Relaxed surfaces of LaZrN2 (R-3m)

Miller indices refer to the conventional cell with roughly a = 3.4 Å, c = 17.7 Å. A slab's termination, or an adsorbate's site, needn't be the most stable one. Unless it was free, the lattice is the bulk crystal's, which may come from another functional.

A (10-14) slab (6 La, 12 N and 6 Zr atoms), relaxed in r2SCAN:
24
Lattice="3.3858 0 0 0 7.0706 0 0 0 28.1487" pbc="T T F"
La 1.693 2.151 7.895
N 0 4.198 7.96
N 0 0.211 8.105
Zr 1.693 5.709 8.178
N 1.693 5.832 10.25
Zr 0 0.343 10.422
N 1.693 1.847 10.447
La 0 3.805 10.467
N 0 0.386 12.692
Zr 1.693 1.925 12.881
La 1.693 5.458 12.854
N 0 3.462 13.044
N 1.693 1.987 15.104
Zr 0 3.525 15.268
La 0 7.062 15.295
N 1.693 5.063 15.457
La 1.693 1.645 17.681
N 0 3.602 17.702
Zr 1.693 5.106 17.727
N 0 6.688 17.899
N 1.693 5.238 20.044
Zr 0 6.811 19.97
N 1.693 1.251 20.189
La 0 3.298 20.253
